Relaxed structures from a DFT study of an O dangling bond (backed by three Hf) near the interface of amorphous HfO2 on monolayer MoS2

They can include metastable forms and reference structures, such as a clean host or a free molecule. Learned potentials proposed many of the starting structures, and made any amorphous part.

A periodic cell (H15Hf92Mo32O192S64, charge +1), relaxed in HSE06+D3(BJ):
395
Lattice="12.6898 10.9897 0 -12.6898 10.9897 0 0 0 19.6023" pbc="T T T"
S -3.416 4.101 1.536
S -0.243 4.098 1.542
S -1.836 6.846 1.514
S -5.032 6.859 1.529
S 1.337 6.851 1.535
S 7.659 6.858 1.519
S -0.239 9.616 1.518
S 2.922 9.618 1.542
S 6.073 9.612 1.549
S 9.267 9.607 1.515
S -5.032 12.351 1.536
S 7.66 12.35 1.514
S -6.618 15.095 1.542
S -3.418 15.087 1.542
S -0.245 15.088 1.549
S 6.067 15.099 1.54
S -1.833 17.831 1.514
S 1.338 17.841 1.541
S -0.233 20.602 1.514
S 1.336 1.359 1.555
S 2.909 4.101 1.572
S 4.478 6.87 1.567
S -9.763 9.616 1.55
S -6.616 9.614 1.571
S -3.431 9.625 1.551
S -8.203 12.354 1.561
S -1.835 12.359 1.566
S 1.328 12.351 1.558
S 4.478 12.357 1.551
S 10.862 12.357 1.551
S 2.905 15.093 1.577
S 4.477 17.861 1.576
Mo -1.826 8.682 3.044
Mo -1.828 19.672 3.034
Mo -0.252 0.435 3.08
Mo -1.837 3.201 3.086
Mo 1.326 3.186 3.104
Mo -6.607 5.942 3.078
Mo -3.436 5.943 3.053
Mo -0.252 5.938 3.066
Mo 2.911 5.939 3.093
Mo 6.085 5.945 3.073
Mo -8.193 8.695 3.105
Mo -5.026 8.683 3.073
Mo 1.335 8.685 3.064
Mo 4.498 8.697 3.09
Mo 7.669 8.686 3.05
Mo -9.782 11.437 3.103
Mo -6.61 11.442 3.095
Mo -3.442 11.447 3.079
Mo -0.254 11.424 3.089
Mo 2.906 11.437 3.098
Mo 6.078 11.44 3.073
Mo 9.252 11.435 3.053
Mo -8.19 14.183 3.098
Mo -5.022 14.187 3.067
Mo -1.837 14.194 3.095
Mo 1.325 14.175 3.109
Mo 4.499 14.181 3.095
Mo 7.67 14.185 3.055
Mo -3.438 16.935 3.052
Mo -0.252 16.928 3.071
Mo 2.91 16.928 3.101
Mo 1.335 19.674 3.068
S 1.307 1.345 4.628
S -3.44 4.118 4.601
S -0.259 4.126 4.621
S 2.921 4.112 4.641
S -5.013 6.855 4.604
S -1.854 6.854 4.578
S 1.326 6.859 4.615
S 4.508 6.86 4.621
S 7.676 6.867 4.594
S -9.788 9.597 4.632
S -6.595 9.605 4.636
S -3.419 9.579 4.568
S -0.247 9.576 4.589
S 2.907 9.596 4.624
S 6.099 9.607 4.616
S 9.268 9.581 4.553
S -1.862 12.349 4.621
S 1.312 12.333 4.631
S 4.503 12.348 4.629
S 10.823 12.342 4.607
S -8.193 12.354 4.639
S -5.026 12.367 4.619
S 7.668 12.357 4.595
S -6.593 15.11 4.613
S -3.44 15.118 4.608
S -0.258 15.119 4.628
S 2.923 15.097 4.644
S 6.1 15.1 4.61
S 1.325 17.85 4.621
S 4.508 17.843 4.631
S -1.858 17.85 4.577
S -0.252 20.569 4.584
H -3.652 10.127 6.667
H 9.024 10.122 6.677
H -1.415 7.452 6.923
H -1.402 18.438 6.921
H -3.701 3.401 7.134
H -3.682 14.407 7.13
O -10.218 13.041 7.218
O 2.482 13.041 7.225
O -0.654 2.58 7.335
O -0.556 7.537 7.345
O -0.81 10.679 7.253
O 11.873 10.676 7.259
O -3.551 10.799 7.346
O -0.64 13.576 7.334
O -0.546 18.525 7.349
H 6.283 5.444 7.428
O 9.129 10.793 7.355
O 6.716 6.304 7.542
Hf -1.977 12.2 7.532
Hf 10.701 12.192 7.543
H 6.291 16.424 7.458
O 1.574 4.778 7.608
O -5.974 6.298 7.57
O 3.613 6.632 7.641
O 1.589 15.771 7.617
O 3.624 17.623 7.661
O -8.401 9.82 7.825
O 4.288 9.823 7.826
O -7.378 14.89 7.797
O 5.321 14.883 7.819
O -3.748 13.822 7.898
O 8.932 13.813 7.908
O -10.803 9.802 7.954
O 1.884 9.803 7.953
Hf 1.018 2.871 8.322
Hf 3.574 4.741 8.274
O -1.698 5.031 8.317
Hf -9.614 11.528 8.312
Hf 3.078 11.528 8.323
O -7.534 12.1 8.253
O 5.155 12.094 8.281
Hf 1.029 13.864 8.326
Hf 3.588 15.732 8.295
O -1.688 16.021 8.335
Hf -0.052 9.309 8.391
Hf -0.048 20.298 8.392
O -5.144 9.002 8.482
O 7.547 8.994 8.495
Hf 0.082 5.843 8.552
Hf -9.457 8.25 8.627
Hf 3.222 8.251 8.61
Hf -6.115 13.599 8.649
Hf 0.093 16.833 8.559
Hf 6.572 13.588 8.683
Hf -6.727 10.242 8.839
Hf 5.959 10.228 8.855
O 1.265 7.541 9.049
O 1.274 18.534 9.059
Hf 7.192 7.056 9.245
O -5.206 11.679 9.244
O 1.039 1.134 9.291
Hf -5.497 7.079 9.26
O 7.48 11.668 9.273
O 1.045 12.126 9.295
O -3.6 6.443 9.426
O -1.996 8.856 9.4
Hf -3.597 10.074 9.395
Hf 9.087 10.069 9.411
O -2.238 11.72 9.432
O 10.439 11.718 9.445
O -3.597 17.433 9.43
O -1.996 19.843 9.405
O 2.94 3.224 9.582
Hf -3.082 4.425 9.584
O -7.404 8.101 9.572
O 5.284 8.097 9.552
O 2.95 14.211 9.594
O -5.21 15.382 9.558
Hf -3.081 15.408 9.594
O 7.488 15.359 9.585
O 0.525 4.266 9.869
O 0.539 15.261 9.871
O 3.697 5.543 10.168
O 3.721 16.525 10.191
O 0.425 9.729 10.349
O -9.538 11.18 10.32
O 3.157 11.184 10.332
O 0.423 20.722 10.348
O -0.498 6.558 10.442
O -6.741 13.538 10.517
O -0.481 17.552 10.454
O -1.612 3.202 10.581
O 5.945 13.531 10.558
O -1.593 14.195 10.581
O 3.04 8.31 10.728
O 3.048 19.289 10.749
O -4.246 8.55 10.848
O -6.915 10.587 10.773
O 5.778 10.562 10.795
Hf -2.48 7.363 10.925
O 8.45 8.548 10.863
Hf -2.474 18.352 10.923
O -4.145 13.642 11.028
O -6.199 6.22 11.083
O 6.472 6.221 11.065
O 8.526 13.619 11.074
Hf 4.604 7 11.25
Hf 0.862 7.965 11.162
Hf -11.524 11.528 11.178
Hf 1.16 11.526 11.183
Hf 0.873 18.967 11.17
Hf -8.071 6.993 11.284
O -3.821 10.938 11.306
O 8.864 10.931 11.332
Hf -2.392 12.567 11.313
Hf 10.283 12.567 11.329
O -2.439 5.356 11.362
Hf -5.59 12.062 11.419
O -2.425 16.348 11.365
Hf 2.953 3.999 11.453
Hf 7.087 12.048 11.455
Hf 2.98 14.972 11.47
Hf -5.845 15.152 11.548
Hf -0.502 4.678 11.617
Hf 6.866 15.149 11.576
Hf -0.485 15.672 11.616
Hf -8.657 10.208 11.854
Hf 4.026 10.212 11.871
O 1.493 5.403 11.96
O 1.524 16.373 11.974
O 1.79 2.308 12.096
O -1.054 8.271 12.119
O 1.801 13.293 12.103
O -1.051 19.268 12.122
O -0.648 0.779 12.192
O -0.649 11.774 12.194
O -7.799 15.201 12.293
O 4.915 15.216 12.322
O -7.475 8.612 12.487
O 5.179 8.59 12.498
O -10.63 10.239 12.475
O 2.062 10.255 12.485
Hf -4.421 9.31 12.757
Hf 8.278 9.306 12.771
O -3.409 7.408 12.99
O 1.524 7.891 13.014
O -5.823 13.425 13.044
O -4.493 15.681 13.035
O -3.407 18.399 12.999
O 1.52 18.87 13.029
O -4.477 4.665 13.071
O 3.744 6.511 13.077
O -8.151 11.62 13.057
O 4.564 11.625 13.068
O 6.875 13.405 13.108
O 3.778 17.531 13.13
O -5.558 10.883 13.169
O 7.138 10.867 13.208
O -2.881 12.696 13.296
O 9.826 12.692 13.326
O -0.377 3.602 13.367
O -0.373 14.587 13.364
O -2.73 9.847 13.517
O 9.972 9.84 13.533
O -0.478 17.16 13.647
O 2.784 4.035 13.684
O -0.486 6.175 13.664
O 2.811 15.009 13.698
Hf 1.776 6.079 13.966
Hf -1.631 7.967 14.046
Hf 1.813 17.06 13.972
Hf -1.613 18.943 14.04
Hf 1.324 2.615 14.13
Hf -1.504 11.365 14.126
Hf 11.217 11.35 14.115
Hf 1.334 13.595 14.135
O 6.032 5.947 14.176
O -6.645 5.966 14.207
Hf 4.95 7.689 14.3
Hf -7.652 7.751 14.326
Hf -4.143 14.02 14.28
Hf 8.553 13.998 14.328
Hf 4.649 4.463 14.42
Hf -4.613 6.294 14.398
O -5.494 8.327 14.386
O 7.159 8.301 14.396
Hf 1.602 9.463 14.372
Hf -6.775 11.896 14.436
Hf -4.627 17.279 14.381
Hf 1.625 20.448 14.371
O -0.429 9.609 14.526
Hf 5.919 11.898 14.467
Hf 4.666 15.466 14.453
O -0.414 20.576 14.551
O -10.987 11.534 14.656
O 1.709 11.54 14.667
O -9.115 9.113 14.833
O 3.563 9.114 14.831
O -2.673 6.2 15.142
O -7.882 13.506 15.134
Hf -1.097 15.772 15.135
O -2.668 17.178 15.125
Hf -1.104 4.808 15.177
O 4.824 13.509 15.178
O -0.226 1.775 15.349
O 0.954 4.578 15.319
O -0.232 12.771 15.342
O 0.956 15.567 15.31
O 3.482 5.895 15.426
O 1.353 7.551 15.361
O -2.484 14.281 15.437
O 1.393 18.526 15.381
O -2.479 3.288 15.482
O -4.861 4.54 15.543
O -5.155 12.807 15.543
O -4.841 15.556 15.521
O 3.463 16.835 15.467
O 7.58 12.744 15.64
O -6.964 10.329 15.672
O 5.719 10.333 15.697
O 10.242 11.523 15.805
O -2.488 11.551 15.804
O -2.73 8.731 15.874
O 9.968 8.724 15.894
O 2.283 2.606 16.094
O 2.272 13.594 16.11
O 5.215 7.776 16.345
O -0.684 6.536 16.448
O -7.432 7.833 16.353
O -0.685 17.576 16.41
O -4.832 6.962 16.476
O 7.894 6.969 16.511
Hf 6.959 8.817 16.538
Hf -5.601 8.933 16.573
O -11.025 9.687 16.639
O 1.644 9.697 16.629
O -7.383 15.522 16.584
O 5.307 15.531 16.622
Hf -11.358 11.731 16.703
Hf 1.274 11.731 16.707
Hf -8.768 9.526 16.837
Hf 3.861 9.544 16.839
Hf -1.424 2.111 17.024
Hf -1.459 13.106 17.026
Hf -2.487 7.147 17.117
Hf -8.429 13.473 17.094
Hf 4.232 13.457 17.121
O -0.846 15.106 17.128
Hf -2.478 18.104 17.067
O -0.83 4.088 17.158
Hf 0.841 7.739 17.235
O 8.108 10.427 17.232
O -4.599 10.555 17.157
Hf 0.873 18.731 17.23
Hf 1.249 3.998 17.283
Hf -5.483 5.144 17.333
Hf -2.414 10.215 17.344
Hf 10.38 10.214 17.326
O -9.317 11.536 17.282
O 3.336 11.54 17.306
Hf 1.23 14.989 17.279
Hf -5.472 16.074 17.338
Hf 3.817 6.016 17.422
O -0.608 11.144 17.404
O 12.143 11.118 17.426
Hf 3.817 16.988 17.44
Hf -4.925 12.568 17.511
Hf 7.753 12.661 17.622
O 1.661 5.936 17.824
O 3.054 7.935 17.782
O 1.638 16.935 17.825
O 3.066 18.915 17.783
O -1.052 8.488 17.92
O -6.866 12.613 17.934
O 0.573 2.224 17.994
O 3.269 4.023 18.021
O 5.806 12.589 17.968
O 0.542 13.232 17.998
O 3.25 15.01 18.04
O -1.215 19.448 17.995
O 8.468 9.325 18.126
O -7.02 9.444 18.14
O 5.583 9.434 18.127
O -4.809 14.461 18.131
O -3.514 5.696 18.225
O -3.695 8.548 18.25
O 9.751 12.25 18.162
O -2.93 12.282 18.182
O 7.824 14.487 18.193
O -3.552 16.8 18.301
O -7.014 6.143 18.515
O 5.676 6.098 18.503
H 5.787 10.277 18.544
H -6.831 10.29 18.559
H -3.145 4.939 18.684
H -3.181 16.09 18.834
H -6.868 6.941 19.029
H 5.835 6.816 19.119
H -3.808 8.443 19.196

A periodic cell (H15Hf92Mo32O192S64, net moment 1 μB), relaxed in HSE06+D3(BJ):
395
Lattice="12.6898 10.9897 0 -12.6898 10.9897 0 0 0 19.6023" pbc="T T T"
S 1.301 1.374 1.547
S -3.451 4.113 1.537
S -0.279 4.111 1.54
S -5.063 6.872 1.525
S -1.87 6.859 1.513
S 1.302 6.866 1.53
S 7.628 6.872 1.509
S -9.797 9.631 1.539
S -0.275 9.63 1.516
S 2.888 9.633 1.536
S 6.04 9.629 1.546
S 9.226 9.633 1.507
S -5.061 12.364 1.533
S 4.447 12.37 1.547
S 7.628 12.365 1.518
S -6.648 15.107 1.535
S -3.451 15.098 1.537
S -0.281 15.1 1.543
S 6.037 15.109 1.536
S -1.87 17.846 1.502
S 1.303 17.854 1.53
S -0.269 20.619 1.503
S 2.875 4.114 1.564
S 4.446 6.883 1.556
S -6.648 9.627 1.562
S -3.464 9.641 1.55
S -8.235 12.367 1.551
S -1.868 12.372 1.565
S 1.294 12.363 1.554
S 10.825 12.373 1.55
S 2.871 15.104 1.569
S 4.445 17.873 1.566
Mo -1.86 8.695 3.043
Mo 7.635 8.7 3.043
Mo -3.471 16.949 3.043
Mo -1.865 19.689 3.021
Mo -0.285 0.449 3.074
Mo -1.871 3.215 3.086
Mo 1.293 3.199 3.098
Mo -6.641 5.955 3.071
Mo -3.47 5.956 3.053
Mo -0.285 5.952 3.063
Mo 2.879 5.953 3.085
Mo 6.052 5.959 3.063
Mo -8.227 8.709 3.094
Mo -5.061 8.697 3.068
Mo 1.301 8.698 3.06
Mo 4.465 8.71 3.083
Mo -0.287 11.438 3.087
Mo -9.815 11.451 3.093
Mo -6.643 11.454 3.088
Mo -3.475 11.461 3.079
Mo 2.873 11.451 3.093
Mo 6.045 11.454 3.074
Mo 9.217 11.451 3.057
Mo -8.223 14.197 3.089
Mo -5.054 14.201 3.063
Mo -1.871 14.208 3.092
Mo 1.291 14.189 3.103
Mo 4.465 14.195 3.09
Mo 7.636 14.198 3.058
Mo -0.287 16.944 3.061
Mo 2.876 16.942 3.09
Mo 1.3 19.688 3.056
S 9.234 9.591 4.547
S 1.276 1.358 4.621
S -3.473 4.133 4.603
S -0.29 4.14 4.618
S 2.889 4.125 4.632
S -5.049 6.869 4.6
S -1.886 6.868 4.578
S 1.296 6.872 4.61
S 4.476 6.872 4.612
S 7.643 6.88 4.585
S -9.822 9.611 4.621
S -6.631 9.618 4.629
S -3.455 9.591 4.566
S -0.279 9.589 4.586
S 2.875 9.609 4.618
S 6.065 9.617 4.611
S 1.28 12.349 4.628
S -8.226 12.367 4.63
S -5.061 12.38 4.616
S -1.893 12.363 4.622
S 4.468 12.363 4.626
S 7.633 12.371 4.599
S 10.794 12.355 4.607
S -6.628 15.125 4.605
S -3.474 15.134 4.604
S -0.291 15.136 4.622
S 2.888 15.114 4.636
S 6.063 15.116 4.607
S -1.891 17.868 4.566
S 1.291 17.865 4.609
S 4.472 17.858 4.621
S -0.288 20.58 4.572
H -3.648 10.116 6.672
H 9.03 10.128 6.663
H -1.411 7.445 6.939
H -1.408 18.43 6.929
H -3.684 3.414 7.136
H -3.672 14.396 7.133
O -10.212 13.025 7.211
O 2.479 13.034 7.224
O -0.634 2.581 7.328
O -0.546 7.53 7.349
O -0.8 10.67 7.258
O 11.89 10.674 7.254
O -3.543 10.788 7.349
O 9.146 10.797 7.342
O -0.635 13.566 7.336
O -0.547 18.515 7.346
H -6.391 16.429 7.448
H 6.291 16.428 7.448
Hf -1.972 12.189 7.54
Hf 10.721 12.192 7.533
O 1.591 4.777 7.61
O -5.969 6.301 7.557
O 6.721 6.305 7.558
O 3.627 6.637 7.643
O 1.589 15.763 7.618
O 3.625 17.617 7.65
O -8.394 9.808 7.82
O 4.295 9.818 7.825
O -7.368 14.884 7.799
O 5.32 14.885 7.807
O -10.796 9.791 7.949
O -3.739 13.806 7.896
O 8.943 13.819 7.904
O 1.894 9.796 7.958
Hf 1.037 2.868 8.322
Hf 3.591 4.747 8.282
O -1.687 5.023 8.33
Hf -9.606 11.516 8.308
Hf 3.082 11.522 8.321
O -7.527 12.086 8.251
O 5.158 12.097 8.266
Hf 1.032 13.856 8.334
Hf 3.587 15.728 8.293
O -1.687 16.009 8.333
Hf -0.041 9.301 8.399
Hf -0.042 20.289 8.392
O -5.136 8.988 8.487
O 7.55 9.003 8.48
Hf 0.093 5.835 8.559
Hf -9.453 8.24 8.625
Hf 3.238 8.245 8.627
Hf 0.092 16.824 8.562
Hf -6.11 13.587 8.655
Hf 6.58 13.594 8.671
Hf -6.721 10.226 8.841
Hf 5.965 10.238 8.849
O 1.278 7.535 9.055
O 1.277 18.525 9.054
O -5.2 11.666 9.246
O 7.486 11.676 9.247
O 1.049 1.131 9.29
Hf -5.494 7.057 9.262
Hf 7.199 7.075 9.256
O 1.052 12.118 9.301
O -3.591 6.439 9.432
O -1.988 8.849 9.404
Hf -3.593 10.063 9.402
Hf 9.095 10.073 9.397
O -2.231 11.709 9.437
O 10.455 11.716 9.43
O -3.596 17.424 9.432
O -1.992 19.843 9.394
O 2.956 3.222 9.576
Hf -3.079 4.418 9.596
O -7.4 8.092 9.568
O 5.291 8.101 9.568
O 2.953 14.209 9.593
O -5.2 15.36 9.561
Hf -3.077 15.402 9.6
O 7.482 15.381 9.572
O 0.547 4.264 9.873
O 0.543 15.254 9.879
O 3.712 5.546 10.171
O 3.713 16.53 10.184
O -9.529 11.172 10.314
O 3.167 11.173 10.327
O 0.435 20.714 10.343
O -0.487 6.554 10.445
O 0.437 9.722 10.353
O -0.484 17.544 10.447
O -6.74 13.527 10.521
O 5.95 13.536 10.538
O -1.593 3.203 10.577
O -1.59 14.187 10.586
O 3.053 8.296 10.747
O 3.051 19.287 10.744
O 8.45 8.55 10.845
O -6.907 10.572 10.774
O 5.788 10.58 10.784
Hf -2.47 7.357 10.934
O -4.237 8.543 10.855
Hf -2.47 18.35 10.924
O -4.139 13.625 11.033
O 8.543 13.637 11.033
O -6.205 6.222 11.085
O 6.488 6.219 11.066
Hf 0.873 7.958 11.171
Hf -11.521 11.522 11.179
Hf 1.174 11.519 11.191
Hf 0.873 18.953 11.171
Hf 4.617 6.987 11.283
O -3.814 10.93 11.312
O 8.867 10.94 11.305
Hf -2.383 12.556 11.321
Hf 10.298 12.567 11.314
Hf 4.613 17.981 11.288
O -2.426 5.351 11.369
Hf -5.587 12.052 11.425
Hf 7.101 12.059 11.44
O -2.422 16.343 11.365
Hf 2.963 3.991 11.453
Hf 2.966 14.98 11.469
Hf -0.485 4.678 11.623
Hf -5.837 15.145 11.551
Hf 6.856 15.152 11.569
Hf -0.487 15.665 11.629
Hf -8.654 10.205 11.854
Hf 4.044 10.204 11.866
O 1.519 5.406 11.96
O 1.514 16.39 11.972
O 1.807 2.301 12.091
O -1.045 8.268 12.12
O 1.806 13.292 12.104
O -1.039 19.263 12.106
O -0.641 0.785 12.18
O -0.636 11.762 12.195
O -7.789 15.226 12.288
O 4.903 15.214 12.311
O -7.485 8.606 12.494
O 5.225 8.603 12.485
O -10.621 10.244 12.477
O 2.079 10.246 12.484
Hf -4.407 9.306 12.765
Hf 8.278 9.306 12.761
O -3.398 7.405 12.995
O 1.53 7.885 13.021
O -8.135 11.624 13.042
O -5.818 13.42 13.043
O -4.483 15.669 13.026
O -3.394 18.399 12.979
O 1.528 18.872 13.027
O -4.483 4.682 13.051
O 3.777 6.544 13.127
O 4.568 11.613 13.066
O 6.88 13.418 13.067
O 3.773 17.522 13.127
O -5.549 10.876 13.173
O 7.15 10.88 13.19
O -2.861 12.685 13.302
O 9.822 12.702 13.296
O -0.359 3.593 13.358
O -0.365 14.587 13.368
O -2.716 9.839 13.524
O 9.978 9.856 13.484
O -0.476 6.165 13.649
O 2.805 4.029 13.677
O 2.796 15.02 13.696
O -0.478 17.16 13.673
Hf 1.807 6.076 13.974
Hf 1.791 17.065 13.982
Hf -1.613 18.955 14.037
Hf 1.343 2.606 14.132
Hf -1.613 7.954 14.053
Hf -1.484 11.352 14.133
Hf 11.204 11.363 14.114
Hf 1.329 13.597 14.14
O -6.648 5.962 14.201
O 6.045 5.959 14.185
Hf -7.664 7.741 14.331
Hf 5.041 7.744 14.324
Hf -4.129 14.011 14.277
Hf 8.558 14.015 14.3
Hf 4.662 4.476 14.437
Hf -4.612 6.298 14.402
O -5.494 8.323 14.387
O 7.201 8.312 14.389
Hf 1.627 9.455 14.377
Hf -6.772 11.892 14.438
Hf 4.655 15.47 14.448
Hf -4.61 17.279 14.377
Hf 1.617 20.45 14.376
O -0.408 9.596 14.527
Hf 5.929 11.885 14.464
O -0.408 20.606 14.502
O -10.962 11.533 14.662
O 1.715 11.533 14.663
O -9.127 9.091 14.842
O 3.589 9.112 14.83
O -2.666 6.19 15.138
O -7.876 13.502 15.134
O -2.672 17.194 15.135
Hf -1.092 4.797 15.163
O 4.822 13.505 15.152
Hf -1.111 15.797 15.196
O -0.216 1.774 15.335
O 0.965 4.568 15.309
O -0.226 12.755 15.345
O 0.949 15.566 15.329
O 1.385 7.542 15.363
O 1.326 18.529 15.379
O -2.473 3.292 15.453
O -4.853 4.547 15.526
O 3.465 5.84 15.462
O -5.14 12.784 15.532
O -2.478 14.278 15.451
O -4.845 15.531 15.501
O 3.455 16.852 15.463
O 7.564 12.777 15.579
O -6.973 10.314 15.657
O 5.745 10.318 15.695
O 10.038 8.739 15.803
O -2.478 11.533 15.806
O 10.226 11.544 15.796
O -2.7 8.715 15.876
O 2.291 2.6 16.096
O 2.278 13.589 16.104
O -0.666 6.542 16.42
O -7.442 7.818 16.362
O 5.255 7.796 16.361
O 7.878 6.932 16.459
O -4.828 6.962 16.482
O -0.727 17.53 16.497
Hf -5.62 8.921 16.57
Hf 7.07 8.853 16.622
O -11.039 9.682 16.637
O 1.672 9.682 16.63
O -7.374 15.507 16.588
O 5.302 15.527 16.599
Hf -11.38 11.722 16.705
Hf 1.301 11.715 16.706
Hf -8.791 9.515 16.844
Hf 3.912 9.524 16.84
Hf -1.429 2.102 17.021
Hf -1.441 13.079 17.031
O -0.823 4.089 17.145
Hf -2.47 7.128 17.114
Hf -8.431 13.454 17.092
Hf 4.248 13.453 17.103
Hf -2.549 18.178 17.096
Hf 0.862 7.731 17.236
O -4.591 10.523 17.154
O 8.122 10.502 17.174
O -0.832 15.063 17.159
Hf 0.823 18.719 17.245
Hf 1.256 3.993 17.278
Hf -5.478 5.111 17.328
Hf -2.397 10.193 17.346
Hf 10.312 10.202 17.322
O -9.328 11.526 17.293
O 3.359 11.53 17.293
Hf 1.24 14.975 17.291
Hf -5.459 16.056 17.321
Hf 3.833 6 17.435
O -0.591 11.12 17.403
O 12.112 11.137 17.409
Hf 3.812 16.993 17.439
Hf -4.915 12.543 17.498
Hf 7.766 12.595 17.553
O 1.667 5.927 17.839
O 3.082 7.923 17.789
O 1.642 16.923 17.835
O 3.061 18.913 17.797
O -1.024 8.464 17.928
O -6.859 12.577 17.915
O 5.817 12.578 17.938
O -1.135 19.488 17.948
O 0.58 2.228 17.998
O 3.278 4.006 18.032
O 0.571 13.202 18.005
O 3.263 15.001 18.037
O 8.79 8.758 18.124
O 5.64 9.443 18.148
O -7.033 9.465 18.133
O -4.81 14.431 18.117
O -3.502 5.672 18.215
O -2.921 12.252 18.184
O 9.763 12.289 18.169
O 7.824 14.454 18.154
O -3.648 8.531 18.267
O -3.545 16.741 18.26
O -7.014 6.11 18.517
O 5.699 6.078 18.509
H -6.85 10.336 18.503
H 5.835 10.303 18.537
H -3.134 4.892 18.636
H -3.152 16.009 18.741
H 5.875 6.818 19.094
H -6.855 6.89 19.053
H -3.74 8.413 19.213
